Relaxed structures from a DFT study of interstitial N at the Lomer edge dislocation in Si (Fd-3m)

They can include metastable forms and reference structures, such as a clean host or a free molecule. Learned potentials proposed many of the starting structures, and made any amorphous part.

The defect in the dipole's cell (NSi560, charge -1), relaxed in r2SCAN:
561
Lattice="19.118 -19.3038 -1.9265 19.1181 19.3038 1.9234 0 0 15.3992" pbc="T T T"
Si 19.201 -17.245 -0.002
Si 21.22 -15.859 -0.003
Si 17.389 -15.842 -0.002
Si 15.89 -11.681 -0.001
Si 19.625 -11.738 -0.001
Si 23.476 -11.718 -0.001
Si 12.125 -11.565 -0.001
Si 25.451 -10.361 0
Si 10.194 -10.297 -0.001
Si 14.046 -10.296 -0.001
Si 17.779 -10.319 -0.001
Si 21.547 -10.344 -0.001
Si 8.271 -6.474 -0.001
Si 12.112 -6.474 -0.001
Si 15.823 -6.311 -0.001
Si 19.526 -6.194 -0.002
Si 23.392 -6.165 -0.002
Si 27.348 -6.033 -0.002
Si 31.274 -6.031 -0.007
Si 10.192 -5.239 -0.001
Si 6.489 -5.023 -0.001
Si 13.895 -5.024 -0.001
Si 17.574 -4.816 -0.002
Si 21.39 -4.806 -0.002
Si 25.284 -4.738 -0.003
Si 33.34 -4.725 -0.017
Si 29.31 -4.57 -0.005
Si 9.003 -1.244 -0.001
Si 11.384 -1.245 -0.001
Si 5.411 -0.763 0
Si 14.975 -0.764 -0.002
Si 1.541 -0.704 -0.002
Si 18.846 -0.708 -0.001
Si 22.72 -0.665 -0.002
Si 35.905 -0.67 -0.014
Si 31.966 -0.551 -0.011
Si 26.664 -0.545 -0.003
Si 18.855 -18.582 1.925
Si 17.578 -14.487 1.923
Si 21.411 -14.474 1.909
Si 19.53 -13.107 1.921
Si 23.405 -13.122 1.916
Si 15.824 -12.995 1.923
Si 10.193 -9.016 1.924
Si 14.046 -9.012 1.924
Si 17.779 -8.984 1.924
Si 21.548 -8.953 1.923
Si 25.449 -8.928 1.923
Si 29.311 -8.924 1.923
Si 8.261 -7.749 1.924
Si 12.123 -7.749 1.924
Si 15.89 -7.624 1.924
Si 19.623 -7.561 1.923
Si 23.466 -7.567 1.923
Si 27.374 -7.478 1.923
Si 10.193 -3.993 1.924
Si 6.582 -3.721 1.924
Si 13.803 -3.722 1.924
Si 17.386 -3.459 1.923
Si 21.212 -3.435 1.923
Si 25.16 -3.34 1.922
Si 33.465 -3.344 1.923
Si 29.315 -3.11 1.922
Si 8.504 -2.478 1.924
Si 11.882 -2.479 1.924
Si 4.985 -2.097 1.925
Si 15.399 -2.098 1.923
Si 19.195 -2.052 1.923
Si 23.053 -2.019 1.923
Si 35.572 -2.012 1.922
Si 27.057 -1.895 1.923
Si 31.573 -1.893 1.922
Si 7.94 1.896 1.924
Si 12.449 1.896 1.924
Si 3.94 2.024 1.924
Si 16.45 2.023 1.923
Si 20.307 2.057 1.923
Si 24.104 2.099 1.923
Si 34.525 2.093 1.922
Si 27.627 2.473 1.922
Si 31.004 2.473 1.923
Si 10.194 3.111 1.924
Si 6.044 3.343 1.923
Si 14.343 3.344 1.924
Si 18.29 3.44 1.924
Si 22.117 3.462 1.923
Si 25.705 3.719 1.923
Si 32.927 3.717 1.922
Si 29.316 3.988 1.922
Si 8.252 7.48 1.929
Si 12.13 7.486 1.925
Si 16.035 7.575 1.924
Si 19.876 7.568 1.923
Si 23.613 7.621 1.923
Si 27.381 7.741 1.923
Si 10.184 8.918 1.933
Si 14.055 8.941 1.923
Si 17.953 8.964 1.923
Si 21.724 8.986 1.922
Si 25.458 9.008 1.922
Si 23.678 12.996 1.922
Si 16.108 13.144 1.92
Si 19.972 13.113 1.922
Si 18.111 14.505 1.918
Si 21.926 14.491 1.921
Si 19.25 -17.192 3.813
Si 17.393 -15.845 3.845
Si 21.249 -15.83 3.83
Si 15.891 -11.684 3.849
Si 19.626 -11.74 3.846
Si 23.471 -11.726 3.844
Si 12.126 -11.563 3.849
Si 25.447 -10.367 3.844
Si 10.194 -10.297 3.849
Si 14.048 -10.297 3.848
Si 17.779 -10.322 3.848
Si 21.547 -10.345 3.846
Si 8.271 -6.473 3.849
Si 12.112 -6.473 3.849
Si 15.823 -6.311 3.848
Si 19.526 -6.194 3.848
Si 23.392 -6.165 3.847
Si 27.348 -6.033 3.848
Si 10.192 -5.239 3.849
Si 6.489 -5.023 3.849
Si 13.896 -5.024 3.848
Si 17.574 -4.816 3.848
Si 21.39 -4.806 3.848
Si 25.284 -4.738 3.848
Si 29.31 -4.57 3.85
Si 9.003 -1.244 3.848
Si 11.384 -1.245 3.849
Si 5.411 -0.763 3.849
Si 14.975 -0.764 3.848
Si 18.846 -0.708 3.848
Si 22.72 -0.665 3.848
Si 26.664 -0.545 3.848
Si 7.547 0.546 3.849
Si 12.841 0.545 3.849
Si 3.605 0.672 3.849
Si 16.782 0.67 3.848
Si 20.656 0.713 3.848
Si 24.529 0.766 3.848
Si 28.127 1.241 3.849
Si 30.51 1.24 3.849
Si 10.195 4.573 3.848
Si 6.17 4.741 3.847
Si 14.219 4.742 3.849
Si 18.111 4.812 3.848
Si 21.927 4.82 3.848
Si 25.611 5.018 3.85
Si 33.019 5.015 3.85
Si 8.228 6.03 3.848
Si 12.156 6.037 3.849
Si 16.109 6.172 3.849
Si 19.975 6.2 3.848
Si 23.683 6.308 3.849
Si 27.395 6.467 3.849
Si 31.235 6.464 3.848
Si 21.722 10.322 3.848
Si 25.455 10.293 3.848
Si 14.056 10.376 3.849
Si 17.952 10.354 3.849
Si 16.035 11.744 3.849
Si 19.878 11.746 3.848
Si 23.612 11.682 3.848
Si 12.13 11.83 3.849
Si 22.115 15.847 3.848
Si 18.29 15.871 3.848
Si 20.307 17.256 3.848
Si 31.274 -6.031 3.852
Si 33.34 -4.725 3.862
Si 1.541 -0.704 3.85
Si 35.905 -0.67 3.857
Si 31.966 -0.551 3.855
Si 34.1 0.766 3.853
Si 29.314 5.23 3.851
Si 18.937 -18.499 5.732
Si 17.583 -14.489 5.771
Si 21.41 -14.477 5.768
Si 19.532 -13.106 5.771
Si 23.405 -13.124 5.77
Si 15.826 -12.999 5.773
Si 10.192 -9.015 5.774
Si 14.046 -9.013 5.773
Si 17.778 -8.986 5.773
Si 21.544 -8.956 5.771
Si 25.44 -8.935 5.769
Si 29.29 -8.946 5.759
Si 8.261 -7.749 5.774
Si 12.123 -7.749 5.773
Si 15.889 -7.625 5.773
Si 19.62 -7.563 5.772
Si 23.46 -7.571 5.77
Si 27.361 -7.488 5.768
Si 10.194 -3.993 5.774
Si 6.583 -3.72 5.774
Si 13.804 -3.723 5.773
Si 17.385 -3.459 5.773
Si 21.209 -3.435 5.772
Si 25.155 -3.341 5.773
Si 33.46 -3.343 5.804
Si 29.307 -3.114 5.778
Si 8.506 -2.477 5.774
Si 11.883 -2.479 5.773
Si 4.989 -2.095 5.776
Si 15.399 -2.097 5.773
Si 19.193 -2.052 5.773
Si 23.05 -2.019 5.772
Si 35.585 -1.998 5.803
Si 27.052 -1.896 5.774
Si 31.566 -1.898 5.785
Si 7.946 1.898 5.772
Si 12.45 1.896 5.773
Si 3.95 2.03 5.77
Si 16.45 2.024 5.773
Si 20.307 2.057 5.773
Si 24.103 2.1 5.772
Si 34.525 2.08 5.793
Si 27.631 2.467 5.78
Si 31.011 2.465 5.779
Si 10.196 3.112 5.773
Si 6.051 3.346 5.772
Si 14.344 3.344 5.774
Si 18.29 3.44 5.773
Si 22.117 3.463 5.773
Si 25.709 3.715 5.775
Si 32.934 3.711 5.775
Si 29.321 3.981 5.776
Si 8.251 7.478 5.768
Si 12.129 7.486 5.772
Si 16.035 7.575 5.774
Si 19.876 7.568 5.774
Si 23.612 7.623 5.773
Si 27.38 7.743 5.774
Si 10.183 8.917 5.765
Si 14.055 8.941 5.775
Si 17.952 8.963 5.775
Si 21.723 8.987 5.774
Si 25.457 9.008 5.774
Si 23.678 12.996 5.773
Si 16.108 13.144 5.778
Si 19.972 13.113 5.775
Si 18.111 14.505 5.778
Si 21.926 14.492 5.775
Si 36.061 -0.552 7.65
Si 19.244 -17.206 7.698
Si 17.4 -15.843 7.698
Si 21.244 -15.838 7.697
Si 15.892 -11.685 7.698
Si 19.626 -11.741 7.697
Si 23.471 -11.726 7.697
Si 12.126 -11.562 7.698
Si 25.446 -10.365 7.696
Si 10.194 -10.296 7.699
Si 14.048 -10.298 7.698
Si 17.779 -10.322 7.698
Si 21.547 -10.346 7.697
Si 8.269 -6.473 7.699
Si 12.111 -6.474 7.698
Si 15.82 -6.312 7.698
Si 19.52 -6.196 7.697
Si 23.38 -6.169 7.695
Si 31.207 -6.084 7.672
Si 27.324 -6.043 7.692
Si 10.191 -5.239 7.698
Si 6.487 -5.022 7.699
Si 13.894 -5.025 7.698
Si 17.57 -4.816 7.698
Si 21.381 -4.807 7.697
Si 33.237 -4.809 7.68
Si 25.265 -4.743 7.696
Si 29.267 -4.582 7.698
Si 9.009 -1.244 7.698
Si 11.389 -1.246 7.698
Si 5.427 -0.758 7.697
Si 14.975 -0.763 7.698
Si 1.568 -0.686 7.694
Si 18.844 -0.707 7.698
Si 22.715 -0.665 7.697
Si 31.969 -0.599 7.739
Si 26.652 -0.543 7.697
Si 7.557 0.549 7.698
Si 12.842 0.546 7.698
Si 3.624 0.679 7.696
Si 16.782 0.67 7.698
Si 20.653 0.713 7.697
Si 34.126 0.726 7.716
Si 24.524 0.767 7.696
Si 28.139 1.228 7.702
Si 30.528 1.214 7.698
Si 10.195 4.574 7.697
Si 6.173 4.744 7.697
Si 14.218 4.743 7.698
Si 18.11 4.811 7.698
Si 21.927 4.819 7.698
Si 25.611 5.019 7.699
Si 33.019 5.013 7.7
Si 29.316 5.23 7.699
Si 8.231 6.036 7.696
Si 12.155 6.037 7.698
Si 16.108 6.172 7.699
Si 19.975 6.2 7.699
Si 23.683 6.309 7.698
Si 27.395 6.466 7.698
Si 31.237 6.465 7.698
Si 21.719 10.324 7.699
Si 25.454 10.294 7.698
Si 14.049 10.376 7.7
Si 17.948 10.355 7.7
Si 16.031 11.748 7.708
Si 19.875 11.748 7.702
Si 23.61 11.683 7.699
Si 12.094 11.795 7.682
Si 22.117 15.85 7.7
Si 18.293 15.877 7.704
Si 20.311 17.261 7.702
Si 17.583 -14.489 9.624
Si 21.41 -14.477 9.627
Si 19.532 -13.106 9.624
Si 23.405 -13.123 9.624
Si 15.826 -12.999 9.623
Si 10.191 -9.014 9.623
Si 14.046 -9.013 9.623
Si 17.778 -8.986 9.623
Si 21.544 -8.956 9.622
Si 25.441 -8.933 9.622
Si 29.294 -8.939 9.622
Si 8.26 -7.748 9.624
Si 12.123 -7.749 9.623
Si 15.889 -7.625 9.623
Si 19.62 -7.562 9.623
Si 23.459 -7.569 9.622
Si 27.361 -7.485 9.622
Si 10.202 -3.994 9.624
Si 6.6 -3.722 9.624
Si 13.806 -3.724 9.623
Si 17.38 -3.459 9.622
Si 33.146 -3.472 9.622
Si 21.193 -3.437 9.622
Si 25.109 -3.348 9.622
Si 29.178 -3.111 9.622
Si 8.518 -2.478 9.623
Si 11.888 -2.478 9.624
N 34.289 -2.285 9.62
Si 5.016 -2.092 9.624
Si 15.398 -2.097 9.623
Si 19.185 -2.052 9.623
Si 23.026 -2.022 9.622
Si 31.356 -1.959 9.622
Si 26.983 -1.906 9.622
Si 35.859 -1.793 9.621
Si 7.948 1.899 9.624
Si 12.45 1.897 9.623
Si 3.953 2.031 9.624
Si 16.45 2.024 9.623
Si 20.307 2.057 9.623
Si 24.104 2.1 9.623
Si 34.539 2.086 9.621
Si 27.633 2.468 9.622
Si 31.01 2.46 9.622
Si 10.197 3.113 9.623
Si 6.052 3.348 9.623
Si 14.343 3.345 9.624
Si 18.29 3.44 9.623
Si 22.118 3.462 9.623
Si 25.71 3.715 9.622
Si 32.935 3.705 9.622
Si 29.325 3.98 9.622
Si 8.252 7.481 9.622
Si 12.127 7.485 9.623
Si 16.033 7.575 9.624
Si 19.875 7.568 9.623
Si 23.611 7.623 9.623
Si 27.38 7.743 9.622
Si 10.183 8.921 9.62
Si 14.051 8.938 9.623
Si 17.951 8.962 9.624
Si 21.722 8.987 9.624
Si 25.456 9.009 9.623
Si 23.672 12.999 9.623
Si 19.956 13.122 9.625
Si 16.079 13.153 9.634
Si 18.095 14.519 9.635
Si 21.921 14.497 9.628
Si 18.937 -18.499 9.664
Si 15.891 -11.684 11.547
Si 19.626 -11.74 11.548
Si 23.471 -11.725 11.55
Si 12.126 -11.563 11.547
Si 25.447 -10.365 11.549
Si 10.194 -10.296 11.548
Si 14.047 -10.297 11.548
Si 17.779 -10.321 11.548
Si 21.547 -10.345 11.548
Si 8.27 -6.473 11.549
Si 12.111 -6.474 11.549
Si 15.82 -6.312 11.548
Si 19.52 -6.195 11.548
Si 23.38 -6.169 11.549
Si 10.191 -5.239 11.549
Si 6.487 -5.022 11.549
Si 13.894 -5.024 11.549
Si 17.57 -4.816 11.548
Si 21.381 -4.806 11.548
Si 25.265 -4.742 11.548
Si 29.268 -4.581 11.546
Si 9.009 -1.243 11.549
Si 11.389 -1.246 11.549
Si 14.975 -0.763 11.548
Si 18.844 -0.707 11.548
Si 22.715 -0.665 11.549
Si 31.97 -0.599 11.505
Si 26.652 -0.543 11.548
Si 7.557 0.549 11.55
Si 12.842 0.546 11.549
Si 16.782 0.67 11.548
Si 20.653 0.713 11.548
Si 34.126 0.727 11.526
Si 24.525 0.767 11.549
Si 28.139 1.228 11.541
Si 30.528 1.214 11.547
Si 10.195 4.574 11.549
Si 6.174 4.744 11.549
Si 14.217 4.743 11.549
Si 18.11 4.811 11.548
Si 21.927 4.819 11.548
Si 25.611 5.019 11.546
Si 33.019 5.013 11.544
Si 29.316 5.23 11.545
Si 8.231 6.036 11.549
Si 12.155 6.038 11.549
Si 16.108 6.172 11.549
Si 19.975 6.199 11.548
Si 23.683 6.309 11.547
Si 27.395 6.466 11.546
Si 31.237 6.465 11.546
Si 21.716 10.326 11.547
Si 25.452 10.295 11.547
Si 14.044 10.373 11.549
Si 17.945 10.355 11.548
Si 16.023 11.74 11.549
Si 19.87 11.749 11.548
Si 23.609 11.684 11.547
Si 12.101 11.805 11.548
Si 18.375 15.896 11.548
Si 22.153 15.86 11.548
Si 20.363 17.277 11.548
Si 19.251 -17.192 11.583
Si 17.393 -15.845 11.55
Si 21.249 -15.829 11.565
Si 31.207 -6.084 11.572
Si 27.324 -6.042 11.552
Si 33.237 -4.808 11.564
Si 5.427 -0.758 11.551
Si 1.568 -0.686 11.555
Si 36.06 -0.552 11.593
Si 3.624 0.679 11.552
Si 33.46 -3.343 13.44
Si 35.585 -1.998 13.44
Si 34.525 2.08 13.45
Si 18.855 -18.582 13.47
Si 17.578 -14.486 13.472
Si 21.412 -14.472 13.486
Si 19.531 -13.105 13.474
Si 23.407 -13.12 13.479
Si 15.825 -12.994 13.474
Si 10.192 -9.016 13.474
Si 14.046 -9.013 13.473
Si 17.777 -8.985 13.473
Si 21.544 -8.955 13.473
Si 25.442 -8.932 13.475
Si 29.29 -8.945 13.485
Si 8.261 -7.749 13.474
Si 12.123 -7.749 13.473
Si 15.888 -7.624 13.473
Si 19.62 -7.562 13.473
Si 23.46 -7.569 13.474
Si 27.363 -7.486 13.476
Si 10.194 -3.993 13.473
Si 6.583 -3.72 13.473
Si 13.804 -3.723 13.474
Si 17.385 -3.459 13.473
Si 21.209 -3.435 13.472
Si 25.155 -3.34 13.472
Si 29.307 -3.114 13.466
Si 8.506 -2.477 13.473
Si 11.883 -2.479 13.475
Si 4.989 -2.095 13.473
Si 15.399 -2.097 13.473
Si 19.193 -2.052 13.473
Si 23.05 -2.019 13.473
Si 27.052 -1.896 13.47
Si 31.566 -1.898 13.459
Si 7.946 1.899 13.475
Si 12.449 1.897 13.474
Si 3.951 2.032 13.478
Si 16.449 2.024 13.473
Si 20.306 2.057 13.473
Si 24.103 2.1 13.473
Si 27.631 2.467 13.464
Si 31.011 2.465 13.466
Si 10.196 3.113 13.475
Si 6.052 3.348 13.476
Si 14.343 3.345 13.474
Si 18.29 3.44 13.473
Si 22.117 3.463 13.474
Si 25.709 3.715 13.47
Si 32.934 3.711 13.469
Si 29.321 3.981 13.468
Si 8.252 7.481 13.475
Si 12.127 7.485 13.475
Si 16.033 7.575 13.474
Si 19.875 7.568 13.473
Si 23.611 7.623 13.471
Si 27.38 7.743 13.471
Si 10.184 8.921 13.477
Si 14.051 8.939 13.474
Si 17.951 8.963 13.473
Si 21.722 8.987 13.471
Si 25.456 9.008 13.472
Si 23.673 12.999 13.472
Si 19.956 13.121 13.471
Si 16.079 13.154 13.463
Si 18.096 14.519 13.461
Si 21.921 14.496 13.468
Si 7.547 0.546 15.398
Si 12.841 0.545 15.398
Si 3.606 0.672 15.399
Si 16.782 0.67 15.398
Si 20.656 0.713 15.398
Si 24.529 0.766 15.398
Si 34.101 0.766 15.389
Si 28.127 1.241 15.395
Si 30.51 1.24 15.396
Si 10.195 4.574 15.4
Si 6.173 4.745 15.401
Si 14.218 4.743 15.399
Si 18.11 4.812 15.398
Si 21.927 4.819 15.398
Si 25.611 5.019 15.395
Si 33.019 5.015 15.394
Si 29.315 5.23 15.393
Si 8.231 6.036 15.401
Si 12.155 6.038 15.4
Si 16.108 6.172 15.399
Si 19.975 6.2 15.398
Si 23.683 6.309 15.396
Si 27.395 6.467 15.396
Si 31.235 6.465 15.395
Si 21.719 10.323 15.397
Si 25.454 10.293 15.397
Si 14.049 10.377 15.397
Si 17.948 10.356 15.397
Si 16.031 11.748 15.389
Si 19.875 11.747 15.394
Si 23.611 11.683 15.396
Si 12.095 11.796 15.414
Si 22.117 15.85 15.396
Si 18.293 15.877 15.392
Si 20.312 17.261 15.393
